Relaxed point defects in SrNb2Se4 (Cmm2)

Each is one defect in a periodic cell, named by the atoms that it adds and removes. Nearby atoms may have rearranged, and its site needn't be the most stable one. Unless it was free, the lattice is the bulk crystal's, which may come from another functional.

One interstitial Se atom (Nb16Se33Sr8, charge +2), relaxed in r2SCAN+rVV10:
57
Lattice="3.5166 -7.7511 6.1072 3.5166 -7.7511 -6.1072 14.0663 0 0" pbc="T T T"
Sr 10.644 -7.744 -4.236
Sr 17.503 -7.759 -4.136
Se 8.891 -9.962 -3.125
Se 12.331 -9.988 -3.053
Se 5.188 -9.944 -3.117
Se 5.299 -5.553 -3.095
Se 15.762 -5.514 -3.073
Se 15.777 -9.972 -3.043
Se 8.823 -5.566 -3.043
Se 12.306 -5.524 -3.017
Se 7.03 -11.627 -2.026
Sr 7.06 -7.763 -1.957
Sr 14.047 -7.758 -1.86
Nb 12.321 -11.657 -0.998
Nb 15.808 -11.633 -0.989
Nb 1.764 -3.88 -1.028
Nb 5.269 -3.918 -1.043
Nb 8.807 -3.903 -1.011
Nb 12.296 -3.867 -0.997
Nb 9.135 -11.673 -0.837
Nb 18.997 -11.637 -0.826
Se 3.501 -5.683 -0.222
Se 14.072 -13.301 -0.061
Se 3.535 -2.16 -0.094
Se 7.043 -2.236 -0.091
Se 14.054 -2.187 -0.073
Se 7.009 -13.32 0.04
Se 10.698 -9.899 -0.01
Se 17.427 -9.858 -0.007
Se 7.057 -5.565 0.017
Se 10.562 -5.557 -0.043
Se 14.046 -5.514 0.041
Se 10.701 -13.44 0.112
Se 17.429 -13.39 0.144
Se 14.055 -9.995 0.062
Se 7.046 -9.936 0.14
Se 10.536 -2.234 0.07
Nb 3.511 -3.928 1.643
Nb 10.61 -11.653 1.984
Nb 14.068 -11.657 2.026
Nb 17.521 -11.599 2.001
Sr 10.588 -7.743 1.967
Sr 17.551 -7.731 1.995
Nb 7.106 -3.878 1.951
Nb 10.553 -3.901 2.021
Nb 13.991 -3.841 1.972
Nb 7.024 -11.645 2.057
Se 5.382 -5.568 2.945
Se 5.255 -9.976 3.045
Se 8.83 -10.015 3.034
Se 15.686 -5.559 2.982
Se 8.815 -5.543 3.034
Se 12.324 -10.001 3.063
Se 15.787 -9.966 3.072
Se 12.314 -5.532 3.058
Sr 7.08 -7.754 4.073
Sr 14.03 -7.799 4.232

One interstitial Se atom (Nb16Se33Sr8, charge -2), relaxed in r2SCAN+rVV10:
57
Lattice="3.5166 -7.7511 6.1072 3.5166 -7.7511 -6.1072 14.0663 0 0" pbc="T T T"
Sr 3.553 -7.729 -4.52
Sr 10.587 -7.729 -4.202
Se 15.866 -9.989 -3.076
Se 5.256 -9.893 -3.097
Se 12.392 -9.934 -3.078
Se 8.796 -9.841 -3.094
Se 12.368 -5.615 -3.095
Se 15.907 -5.565 -3.099
Se 5.297 -5.467 -3.081
Se 8.77 -5.525 -3.08
Sr 14.182 -7.774 -1.925
Sr 6.992 -7.685 -1.926
Nb 12.337 -11.574 -1.014
Nb 15.847 -11.637 -1.005
Nb 5.309 -11.509 -1.009
Nb 8.834 -11.443 -1.007
Nb 12.327 -4.016 -1.005
Nb 15.854 -3.951 -1.008
Nb 8.827 -3.886 -1.012
Nb 5.314 -3.822 -1.009
Se 14.058 -13.308 -0.093
Se 7.1 -2.153 -0.092
Se 17.662 -13.268 0.01
Se 10.539 -13.169 0.037
Se 7.104 -12.99 0.015
Se 17.563 -9.944 -0.038
Se 10.637 -9.839 -0.028
Se 10.524 -5.621 -0.03
Se 3.598 -5.516 -0.041
Se 14.058 -2.47 0.015
Se 10.622 -2.288 0.039
Se 3.5 -2.191 0.011
Se 14.118 -9.969 0.068
Se 7.041 -9.787 0.101
Se 14.119 -5.672 0.101
Se 7.041 -5.49 0.065
Sr 3.558 -7.729 1.901
Nb 14.094 -11.695 1.991
Nb 17.629 -11.654 2.001
Nb 10.575 -11.526 2.027
Nb 10.589 -3.932 2.028
Nb 3.535 -3.804 2.002
Nb 7.067 -3.763 1.991
Nb 7.074 -11.51 2.062
Sr 10.59 -7.729 2.063
Nb 14.086 -3.947 2.063
Se 15.849 -10.099 3.044
Se 5.314 -5.36 3.045
Se 5.263 -10.014 3.08
Se 12.424 -9.953 3.07
Se 8.8 -9.859 3.113
Se 12.362 -5.596 3.116
Se 8.739 -5.506 3.064
Se 15.9 -5.444 3.072
Sr 14.447 -7.771 4.245
Sr 6.737 -7.688 4.242
Se 3.553 -7.73 4.717

One interstitial Se atom (Nb16Se33Sr8, charge -4), relaxed in r2SCAN+rVV10:
57
Lattice="3.5166 -7.7511 6.1072 3.5166 -7.7511 -6.1072 14.0663 0 0" pbc="T T T"
Sr 10.603 -7.737 -4.075
Sr 3.486 -7.665 -3.88
Se 15.688 -5.401 -3.227
Se 5.304 -9.988 -3.06
Se 8.914 -10.033 -3.007
Se 15.825 -9.953 -3.036
Se 12.346 -9.876 -2.983
Se 8.805 -5.455 -3.032
Se 5.306 -5.404 -2.996
Se 12.309 -5.415 -3.034
Sr 7.035 -7.785 -2.062
Sr 14.094 -7.685 -1.883
Nb 15.813 -3.978 -1.051
Nb 5.37 -3.63 -1.07
Nb 5.305 -11.647 -1.011
Nb 15.81 -11.591 -0.988
Nb 12.372 -3.697 -1.013
Nb 12.372 -11.539 -0.88
Se 16.742 -6.922 -0.897
Nb 8.835 -3.87 -0.94
Nb 8.788 -11.579 -0.803
Se 17.626 -9.973 -0.092
Se 10.744 -5.378 -0.058
Se 7.032 -13.327 0.028
Se 14.076 -13.28 0.004
Se 6.971 -9.904 0.039
Se 10.597 -9.877 -0.001
Se 13.975 -5.443 0.045
Se 3.479 -2.29 0.045
Se 7.117 -2.114 -0.035
Se 14.178 -2.132 0.01
Se 17.559 -13.253 0.056
Se 10.611 -13.227 0.147
Se 14.114 -9.867 0.088
Se 10.564 -2.118 0.097
Se 7.885 -6.244 0.198
Se 4.907 -5.546 0.426
Nb 6.734 -4.185 1.515
Sr 3.529 -7.682 1.827
Sr 10.387 -7.569 1.85
Nb 7.008 -11.577 1.99
Nb 14.066 -11.552 2.014
Nb 17.533 -11.5 1.971
Nb 10.577 -3.818 2.04
Nb 14.068 -3.843 2.033
Nb 10.558 -11.51 2.061
Nb 3.609 -3.898 2.102
Se 8.75 -9.796 2.951
Se 15.806 -9.827 3.025
Se 15.838 -5.538 3.02
Se 5.271 -9.913 3.084
Se 12.305 -9.874 3.099
Se 12.293 -5.51 3.07
Se 8.72 -5.368 3.126
Se 5.275 -5.532 3.348
Sr 14.053 -7.696 4.199
Sr 7.088 -7.713 4.286

One interstitial Se atom (Nb16Se33Sr8, charge +1, atomic moments summing to 0.7 μB), relaxed in r2SCAN+rVV10:
57
Lattice="3.5166 -7.7511 6.1072 3.5166 -7.7511 -6.1072 14.0663 0 0" pbc="T T T"
Sr 10.646 -7.744 -4.242
Sr 17.493 -7.753 -4.139
Se 8.935 -9.952 -3.159
Se 12.34 -9.986 -3.06
Se 5.149 -9.939 -3.141
Se 5.312 -5.559 -3.081
Se 15.758 -5.517 -3.058
Se 15.771 -9.973 -3.042
Se 8.813 -5.576 -3.048
Se 12.305 -5.531 -3.024
Se 7.033 -11.604 -2.029
Sr 7.06 -7.835 -1.95
Sr 14.045 -7.761 -1.861
Nb 12.321 -11.652 -0.999
Nb 15.811 -11.634 -0.986
Nb 5.277 -3.92 -1.037
Nb 8.812 -3.903 -1.024
Nb 12.292 -3.87 -1.005
Nb 15.821 -3.886 -1.017
Nb 9.119 -11.657 -0.837
Nb 19.016 -11.631 -0.825
Se 3.503 -5.682 -0.215
Se 14.069 -13.301 -0.064
Se 3.532 -2.163 -0.088
Se 7.055 -2.234 -0.102
Se 14.042 -2.191 -0.074
Se 10.697 -9.892 -0.014
Se 17.434 -9.858 -0.002
Se 7.069 -5.57 -0.003
Se 10.56 -5.561 -0.049
Se 14.032 -5.523 0.036
Se 10.691 -13.433 0.1
Se 17.442 -13.39 0.139
Se 7.021 -13.288 0.094
Se 14.057 -9.995 0.063
Se 10.536 -2.231 0.061
Se 7.041 -9.885 0.226
Nb 3.512 -3.929 1.656
Nb 7.123 -3.88 1.934
Nb 10.612 -11.651 1.982
Nb 14.066 -11.661 2.025
Nb 17.519 -11.603 2.002
Sr 10.573 -7.745 1.963
Sr 17.564 -7.717 2.001
Nb 10.552 -3.903 2.017
Nb 13.972 -3.848 1.966
Nb 7.027 -11.639 2.095
Se 5.413 -5.582 2.919
Se 15.657 -5.58 2.953
Se 8.817 -5.543 3.036
Se 5.24 -9.982 3.072
Se 8.841 -10.016 3.056
Se 12.327 -9.996 3.054
Se 15.787 -9.967 3.067
Se 12.3 -5.536 3.06
Sr 7.073 -7.759 4.059
Sr 14.037 -7.79 4.214

One interstitial Se atom (Nb16Se33Sr8, charge -1, atomic moments summing to 0.8 μB), relaxed in r2SCAN+rVV10:
57
Lattice="3.5166 -7.7511 6.1072 3.5166 -7.7511 -6.1072 14.0663 0 0" pbc="T T T"
Sr 3.55 -7.729 -4.45
Sr 10.586 -7.729 -4.209
Se 15.862 -9.986 -3.081
Se 5.267 -9.894 -3.106
Se 8.798 -9.852 -3.102
Se 12.385 -9.938 -3.079
Se 12.365 -5.606 -3.101
Se 15.895 -5.562 -3.107
Se 5.302 -5.472 -3.084
Se 8.777 -5.52 -3.082
Sr 14.168 -7.77 -1.921
Sr 7.008 -7.69 -1.921
Nb 12.336 -11.573 -1.012
Nb 15.854 -11.625 -1.01
Nb 5.3 -11.496 -1.02
Nb 8.838 -11.445 -1.014
Nb 1.797 -3.963 -1.017
Nb 12.326 -4.014 -1.012
Nb 8.83 -3.885 -1.011
Nb 5.31 -3.835 -1.012
Se 14.066 -13.294 -0.091
Se 7.095 -2.166 -0.09
Se 17.66 -13.254 0.007
Se 10.54 -13.173 0.035
Se 7.093 -12.991 -0.028
Se 17.563 -9.928 -0.035
Se 10.635 -9.844 -0.029
Se 10.527 -5.615 -0.031
Se 3.601 -5.532 -0.038
Se 14.071 -2.468 -0.026
Se 10.624 -2.285 0.037
Se 3.506 -2.207 0.007
Se 14.117 -9.969 0.065
Se 7.043 -9.798 0.1
Se 14.119 -5.663 0.1
Se 7.047 -5.491 0.062
Sr 3.553 -7.729 1.934
Nb 14.096 -11.682 1.994
Nb 17.624 -11.644 1.998
Nb 10.577 -11.533 2.021
Nb 10.585 -3.925 2.022
Nb 3.537 -3.814 1.998
Nb 7.067 -3.776 1.992
Nb 7.072 -11.529 2.052
Sr 10.586 -7.729 2.053
Nb 14.091 -3.93 2.053
Se 15.851 -10.085 3.055
Se 5.268 -10.015 3.085
Se 12.412 -9.956 3.07
Se 8.8 -9.879 3.105
Se 12.362 -5.577 3.105
Se 8.75 -5.503 3.066
Se 5.314 -5.373 3.052
Se 15.894 -5.445 3.08
Sr 14.372 -7.767 4.24
Sr 6.798 -7.691 4.241
Se 3.548 -7.727 4.828

Sr in place of one Nb atom (Nb15Se32Sr9, charge +1, atomic moments summing to 1.5 μB), relaxed in r2SCAN+rVV10:
56
Lattice="3.5166 -7.7511 6.1072 3.5166 -7.7511 -6.1072 14.0663 0 0" pbc="T T T"
Sr 17.569 -7.752 -4.21
Sr 10.55 -7.739 -4.107
Se 5.305 -5.59 -3.313
Se 8.769 -10.011 -3.12
Se 8.756 -5.486 -3.055
Se 12.325 -5.54 -3.05
Se 5.202 -9.961 -2.975
Se 15.82 -9.968 -3.019
Se 12.391 -9.934 -3.009
Se 15.847 -5.501 -3.044
Sr 7.003 -7.696 -1.952
Sr 14.143 -7.724 -1.862
Nb 8.794 -11.63 -1.051
Nb 19.299 -11.652 -0.996
Nb 12.35 -11.605 -0.998
Nb 15.825 -11.628 -0.977
Sr 5.287 -3.877 -0.969
Nb 12.308 -3.877 -1.014
Nb 8.946 -3.876 -0.942
Nb 15.661 -3.877 -0.934
Se 7.021 -13.345 -0.168
Se 10.56 -9.914 -0.162
Se 10.583 -13.291 -0.053
Se 7.002 -9.969 -0.056
Se 14.075 -13.292 -0.018
Se 17.572 -9.965 -0.014
Se 3.258 -5.62 0.048
Se 10.636 -5.557 -0.036
Se 13.973 -2.195 -0.031
Se 7.294 -2.123 0.05
Se 17.559 -13.3 0.087
Se 14.089 -9.957 0.085
Se 13.968 -5.549 0.098
Se 10.642 -2.208 0.097
Se 7.307 -5.658 0.17
Se 3.246 -2.108 0.169
Nb 7.015 -11.666 1.824
Nb 10.567 -11.593 1.83
Sr 10.567 -7.752 1.893
Nb 14.068 -11.638 2.035
Nb 17.58 -11.616 2.037
Sr 3.524 -7.763 2.001
Nb 10.572 -3.891 2.043
Nb 14.04 -3.86 2.042
Nb 3.365 -3.889 2.071
Nb 7.185 -3.864 2.067
Se 8.758 -9.915 2.792
Se 5.301 -5.494 2.984
Se 5.312 -10.021 3.057
Se 12.286 -10 3.063
Se 15.806 -9.961 3.059
Se 15.737 -5.569 3.096
Se 8.862 -5.544 3.128
Se 12.309 -5.534 3.086
Sr 7.078 -7.809 4.157
Sr 13.994 -7.78 4.247

Sr in place of one Nb atom (Nb15Se32Sr9, charge -1, atomic moments summing to 1.5 μB), loosely relaxed in r2SCAN+rVV10:
56
Lattice="3.5166 -7.7511 6.1072 3.5166 -7.7511 -6.1072 14.0663 0 0" pbc="T T T"
Sr 3.518 -7.755 -4.222
Sr 10.542 -7.748 -4.116
Se 5.311 -5.61 -3.311
Se 8.762 -9.989 -3.111
Se 8.763 -5.481 -3.068
Se 12.316 -5.546 -3.055
Se 15.833 -5.513 -3.065
Se 5.223 -9.971 -3.003
Se 15.825 -9.965 -3.027
Se 12.376 -9.933 -3.032
Sr 7.005 -7.696 -1.947
Sr 14.132 -7.724 -1.884
Nb 8.791 -11.629 -1.065
Nb 19.299 -11.657 -1.019
Nb 12.354 -11.599 -1.017
Nb 15.824 -11.628 -0.987
Sr 5.276 -3.877 -0.975
Nb 12.308 -3.877 -1.017
Nb 15.689 -3.886 -0.952
Nb 8.931 -3.869 -0.949
Se 7.023 -13.345 -0.167
Se 10.558 -9.912 -0.166
Se 10.59 -13.281 -0.061
Se 6.995 -9.975 -0.058
Se 14.07 -13.295 -0.031
Se 17.577 -9.964 -0.029
Se 3.276 -5.645 0.022
Se 10.628 -5.552 -0.043
Se 13.99 -2.205 -0.041
Se 7.273 -2.112 0.026
Se 17.559 -13.307 0.066
Se 14.09 -9.947 0.069
Se 13.977 -5.553 0.081
Se 10.641 -2.199 0.083
Se 7.291 -5.654 0.151
Se 3.261 -2.1 0.152
Nb 7.015 -11.668 1.836
Nb 10.564 -11.588 1.833
Sr 10.553 -7.75 1.886
Nb 14.076 -11.633 2.017
Nb 17.571 -11.622 2.018
Sr 3.529 -7.756 1.99
Nb 10.576 -3.887 2.03
Nb 14.038 -3.866 2.03
Nb 3.421 -3.898 2.053
Nb 7.127 -3.855 2.053
Se 8.756 -9.894 2.797
Se 5.3 -10.022 3.041
Se 12.297 -9.992 3.047
Se 5.302 -5.515 2.995
Se 15.814 -9.957 3.054
Se 15.754 -5.571 3.072
Se 8.843 -5.532 3.102
Se 12.307 -5.538 3.078
Sr 7.071 -7.81 4.159
Sr 14.008 -7.78 4.223

Sr in place of one Nb atom (Nb15Se32Sr9, charge -3), relaxed in r2SCAN+rVV10:
56
Lattice="3.5166 -7.7511 6.1072 3.5166 -7.7511 -6.1072 14.0663 0 0" pbc="T T T"
Sr 3.535 -7.755 -4.229
Sr 10.539 -7.749 -4.117
Se 5.316 -5.64 -3.291
Se 8.756 -9.991 -3.113
Se 8.771 -5.491 -3.081
Se 12.312 -5.546 -3.052
Se 15.827 -5.539 -3.083
Se 5.23 -9.975 -3
Se 15.829 -9.962 -3.03
Se 12.376 -9.921 -3.031
Sr 7.009 -7.691 -1.926
Sr 14.139 -7.71 -1.888
Nb 8.792 -11.629 -1.068
Nb 19.311 -11.664 -1.02
Nb 12.342 -11.591 -1.016
Nb 15.824 -11.628 -0.992
Sr 5.272 -3.879 -1.009
Nb 8.904 -3.858 -1.003
Nb 12.307 -3.877 -1
Nb 15.713 -3.899 -1.005
Se 7.031 -13.343 -0.147
Se 10.55 -9.913 -0.145
Se 10.588 -13.271 -0.039
Se 14.065 -13.291 -0.033
Se 6.998 -9.985 -0.038
Se 17.584 -9.967 -0.03
Se 3.292 -5.677 0.012
Se 10.599 -5.538 -0.048
Se 14.015 -2.22 -0.044
Se 7.253 -2.081 0.015
Se 17.557 -13.313 0.058
Se 14.094 -9.941 0.061
Se 13.991 -5.551 0.075
Se 10.623 -2.202 0.076
Se 7.274 -5.66 0.152
Se 3.274 -2.094 0.153
Nb 7.011 -11.672 1.886
Nb 10.57 -11.583 1.884
Sr 10.538 -7.748 1.881
Nb 14.072 -11.627 2.014
Nb 17.578 -11.627 2.015
Sr 3.534 -7.756 1.989
Nb 10.571 -3.882 2.033
Nb 14.043 -3.871 2.033
Nb 3.413 -3.907 2.053
Nb 7.133 -3.846 2.052
Se 8.753 -9.864 2.82
Se 5.295 -10.012 3.03
Se 12.304 -9.966 3.028
Se 5.309 -5.513 2.993
Se 15.82 -9.957 3.057
Se 15.754 -5.585 3.072
Se 8.835 -5.527 3.106
Se 12.302 -5.541 3.076
Sr 7.071 -7.814 4.182
Sr 14.002 -7.794 4.22

Sr in place of one Nb atom (Nb15Se32Sr9, charge -2, atomic moments summing to 0.8 μB), loosely relaxed in r2SCAN+rVV10:
56
Lattice="3.5166 -7.7511 6.1072 3.5166 -7.7511 -6.1072 14.0663 0 0" pbc="T T T"
Sr 3.529 -7.758 -4.221
Sr 10.542 -7.746 -4.114
Se 5.313 -5.624 -3.305
Se 8.764 -9.994 -3.109
Se 8.771 -5.492 -3.078
Se 12.314 -5.54 -3.055
Se 15.837 -5.521 -3.066
Se 5.227 -9.977 -3.001
Se 15.825 -9.962 -3.03
Se 12.372 -9.929 -3.031
Sr 7.014 -7.691 -1.943
Sr 14.126 -7.721 -1.892
Nb 8.793 -11.631 -1.064
Nb 19.301 -11.664 -1.017
Nb 12.342 -11.594 -1.014
Nb 15.824 -11.627 -0.99
Sr 5.313 -3.878 -1.001
Nb 8.903 -3.86 -1.001
Nb 12.299 -3.876 -1.007
Nb 15.688 -3.892 -0.958
Se 7.025 -13.35 -0.162
Se 6.995 -9.981 -0.054
Se 10.553 -9.914 -0.148
Se 10.588 -13.278 -0.04
Se 14.066 -13.29 -0.032
Se 17.581 -9.967 -0.028
Se 3.291 -5.65 0.015
Se 10.599 -5.538 -0.049
Se 13.991 -2.21 -0.04
Se 7.264 -2.077 0.02
Se 17.555 -13.31 0.064
Se 14.091 -9.942 0.062
Se 13.972 -5.556 0.079
Se 10.619 -2.204 0.076
Se 7.284 -5.672 0.152
Se 3.273 -2.114 0.15
Nb 7.024 -11.671 1.846
Nb 10.578 -11.585 1.875
Sr 10.54 -7.747 1.877
Nb 14.07 -11.627 2.016
Nb 17.578 -11.623 2.019
Sr 3.538 -7.754 1.99
Nb 7.132 -3.852 2.048
Nb 10.57 -3.882 2.031
Nb 14.038 -3.869 2.029
Nb 3.422 -3.907 2.061
Se 8.752 -9.881 2.805
Se 5.306 -10.023 3.045
Se 12.302 -9.966 3.032
Se 5.314 -5.516 2.998
Se 15.818 -9.957 3.055
Se 15.751 -5.58 3.071
Se 8.838 -5.527 3.106
Se 12.3 -5.539 3.077
Sr 7.086 -7.81 4.178
Sr 13.996 -7.79 4.221

Sr in place of one Se atom (Nb16Se31Sr9, charge +2), relaxed in r2SCAN+rVV10:
56
Lattice="3.5166 -7.7511 6.1072 3.5166 -7.7511 -6.1072 14.0663 0 0" pbc="T T T"
Sr 15.96 -7.784 -5.165
Sr 10.536 -7.725 -4.306
Se 8.766 -9.953 -3.071
Se 12.276 -9.917 -3.061
Se 8.626 -5.56 -3.088
Se 5.326 -9.962 -3.005
Se 15.851 -9.902 -3.009
Se 12.303 -5.569 -3.032
Se 15.951 -5.61 -3.026
Sr 4.859 -6.913 -2.538
Sr 14.023 -7.746 -1.774
Nb 5.241 -3.765 -1.12
Nb 5.304 -11.681 -0.993
Nb 8.791 -11.579 -0.977
Nb 12.282 -11.573 -1
Nb 15.812 -11.604 -0.998
Sr 8.628 -7.751 -0.998
Nb 1.795 -3.885 -1.026
Nb 8.739 -3.897 -1.042
Nb 12.335 -3.88 -0.998
Se 14.023 -13.264 -0.097
Se 3.563 -5.529 -0.083
Se 6.901 -5.515 -0.081
Se 7.011 -2.194 -0.097
Se 17.541 -13.355 -0.009
Se 6.958 -9.964 0.046
Se 17.615 -10.014 -0.031
Se 10.552 -9.888 0.033
Se 10.539 -5.531 -0.003
Se 10.516 -2.199 -0.034
Se 14.146 -2.208 -0.042
Se 7.164 -13.305 0.064
Se 10.508 -13.211 0.123
Se 14.071 -9.975 0.104
Se 14.096 -5.504 0.094
Se 3.518 -2.205 0.071
Sr 3.562 -7.764 1.927
Nb 14.041 -11.683 2.025
Nb 17.618 -11.688 2.016
Nb 3.523 -3.878 2.027
Nb 7.009 -3.838 1.977
Nb 10.53 -3.816 2.02
Nb 14.101 -3.815 2.041
Nb 7.114 -11.575 2.062
Nb 10.412 -11.542 2.084
Sr 10.605 -7.685 2.17
Se 5.288 -9.995 3.039
Se 12.282 -10.017 3.03
Se 15.85 -10.029 3.039
Se 8.728 -9.829 3.039
Se 8.749 -5.472 3.047
Se 15.848 -5.539 3.044
Se 12.308 -5.433 3.043
Se 5.288 -5.496 3.069
Sr 14.003 -7.755 3.892
Sr 6.965 -7.695 4.293

Sr in place of one Se atom (Nb16Se31Sr9, charge -2), loosely relaxed in r2SCAN+rVV10:
56
Lattice="3.5166 -7.7511 6.1072 3.5166 -7.7511 -6.1072 14.0663 0 0" pbc="T T T"
Sr 10.711 -7.773 -4.133
Sr 17.423 -7.779 -4.071
Sr 7.043 -7.772 -3.982
Se 12.32 -10.006 -3.025
Se 15.786 -9.989 -2.975
Se 5.239 -5.595 -3.046
Se 8.797 -5.574 -2.984
Se 15.77 -5.555 -2.999
Se 12.308 -5.526 -2.973
Se 8.793 -9.988 -2.922
Se 5.313 -9.951 -2.849
Sr 14.021 -7.755 -1.841
Nb 8.867 -11.822 -1.01
Nb 12.307 -11.647 -0.98
Nb 5.286 -3.881 -1.046
Nb 8.774 -3.897 -0.956
Nb 1.742 -3.843 -1.017
Nb 15.83 -11.639 -0.933
Nb 12.303 -3.858 -0.944
Nb 19.364 -11.723 -0.844
Se 7.071 -13.444 -0.064
Sr 7.327 -8.962 -0.052
Se 14.06 -13.316 -0.017
Se 10.462 -9.996 -0.022
Se 17.652 -9.976 0.016
Se 7.011 -5.609 -0.002
Se 10.547 -5.557 -0.01
Se 3.506 -5.491 -0.037
Se 3.531 -2.219 0.038
Se 7.004 -2.211 -0.039
Se 14.08 -2.173 -0.003
Se 10.639 -13.387 0.056
Se 17.549 -13.352 0.113
Se 14.051 -9.973 0.109
Se 14.084 -5.502 0.104
Se 10.53 -2.209 0.111
Nb 6.941 -11.746 1.908
Sr 17.489 -7.73 1.929
Nb 10.535 -11.679 2.015
Sr 10.664 -7.756 1.983
Nb 7.025 -3.902 1.999
Nb 14.056 -11.666 2.057
Nb 17.565 -11.63 2.052
Nb 3.514 -3.888 2.084
Nb 10.551 -3.916 2.053
Nb 14.084 -3.832 2.082
Se 8.705 -9.969 2.896
Se 5.296 -9.949 2.943
Se 5.275 -5.603 2.972
Se 8.79 -5.579 3.048
Se 12.297 -10.013 3.091
Se 15.802 -9.974 3.095
Se 12.345 -5.522 3.108
Se 15.807 -5.536 3.111
Sr 7.018 -7.755 4.103
Sr 14.072 -7.773 4.228

Sr in place of one Se atom (Nb16Se31Sr9, charge +1, atomic moments summing to 0.8 μB), relaxed in r2SCAN+rVV10:
56
Lattice="3.5166 -7.7511 6.1072 3.5166 -7.7511 -6.1072 14.0663 0 0" pbc="T T T"
Sr 15.99 -7.782 -5.145
Sr 10.529 -7.72 -4.283
Se 8.757 -9.934 -3.076
Se 8.599 -5.566 -3.086
Se 5.299 -9.934 -3.001
Se 12.287 -9.911 -3.049
Se 15.842 -9.921 -3.008
Se 12.303 -5.581 -3.031
Se 15.974 -5.615 -3.032
Sr 5.009 -6.713 -2.621
Sr 14.051 -7.743 -1.776
Nb 19.36 -11.681 -1.009
Nb 8.782 -11.572 -0.997
Nb 12.274 -11.577 -0.997
Nb 15.806 -11.62 -0.995
Sr 8.616 -7.751 -0.992
Nb 1.799 -3.884 -1.019
Nb 8.749 -3.898 -1.03
Nb 12.331 -3.892 -0.999
Nb 5.251 -3.739 -1.026
Se 14.011 -13.273 -0.09
Se 3.567 -5.528 -0.071
Se 7.054 -2.169 -0.076
Se 17.544 -13.369 -0.008
Se 7.158 -13.322 0.009
Se 6.944 -9.958 0.026
Se 17.603 -10.03 -0.025
Se 10.545 -9.879 0.026
Se 6.917 -5.513 -0.046
Se 10.538 -5.544 0.004
Se 10.529 -2.204 -0.023
Se 14.138 -2.219 -0.046
Se 10.488 -13.226 0.1
Se 14.068 -9.983 0.105
Se 14.1 -5.508 0.093
Se 3.475 -2.173 0.091
Sr 3.573 -7.772 1.918
Nb 14.035 -11.689 2.029
Nb 17.618 -11.699 2.016
Nb 7.138 -11.594 1.994
Nb 10.373 -11.555 2.048
Nb 3.504 -3.862 2.033
Nb 7.015 -3.823 1.99
Nb 10.527 -3.828 2.026
Nb 14.099 -3.82 2.043
Sr 10.595 -7.704 2.188
Se 5.295 -10.007 3.032
Se 12.269 -10.028 3.034
Se 15.85 -10.037 3.038
Se 15.842 -5.547 3.037
Se 12.307 -5.45 3.044
Se 8.719 -9.853 3.064
Se 5.282 -5.486 3.055
Se 8.741 -5.479 3.054
Sr 14 -7.775 3.902
Sr 6.944 -7.715 4.273

Sr in place of one Se atom (Nb16Se31Sr9, charge -1, atomic moments summing to 2.1 μB), relaxed in r2SCAN+rVV10:
56
Lattice="3.5166 -7.7511 6.1072 3.5166 -7.7511 -6.1072 14.0663 0 0" pbc="T T T"
Sr 10.739 -7.768 -4.131
Sr 17.418 -7.776 -4.075
Sr 7.044 -7.758 -4.001
Se 12.32 -10.013 -3.014
Se 15.786 -9.995 -2.986
Se 5.256 -5.603 -2.995
Se 8.806 -5.575 -2.985
Se 12.333 -5.514 -2.988
Se 15.784 -5.542 -3.005
Se 5.306 -9.952 -2.91
Se 8.777 -9.967 -2.939
Sr 14.044 -7.757 -1.832
Nb 8.789 -11.768 -1.003
Nb 19.344 -11.746 -0.965
Nb 12.305 -11.646 -0.972
Nb 5.298 -3.894 -1.005
Nb 8.778 -3.907 -0.951
Nb 12.306 -3.86 -0.951
Nb 1.748 -3.844 -1.009
Nb 15.831 -11.64 -0.947
Sr 7.165 -8.998 -0.091
Se 7.036 -13.402 -0.029
Se 10.589 -13.36 0.048
Se 14.058 -13.314 -0.015
Se 10.45 -9.996 -0.005
Se 17.669 -9.975 -0.026
Se 7.019 -5.616 0.021
Se 10.557 -5.566 -0.012
Se 3.498 -5.5 -0.03
Se 3.537 -2.215 0.039
Se 7.018 -2.219 -0.023
Se 14.079 -2.173 -0.011
Se 17.545 -13.348 0.114
Se 14.054 -9.979 0.106
Se 14.08 -5.501 0.088
Se 10.531 -2.223 0.106
Sr 17.507 -7.752 1.923
Nb 7.033 -11.726 1.988
Nb 10.526 -11.674 2.044
Nb 17.593 -11.619 2.028
Sr 10.644 -7.76 1.993
Nb 7.022 -3.903 2.014
Nb 10.552 -3.92 2.049
Nb 14.066 -11.666 2.053
Nb 3.508 -3.885 2.069
Nb 14.077 -3.84 2.062
Se 8.754 -9.977 2.974
Se 5.322 -9.948 2.956
Se 5.264 -5.593 3.005
Se 15.798 -5.564 3.049
Se 12.306 -10.018 3.096
Se 15.818 -9.981 3.085
Se 8.789 -5.562 3.064
Se 12.342 -5.53 3.102
Sr 7.029 -7.763 4.111
Sr 14.085 -7.778 4.241
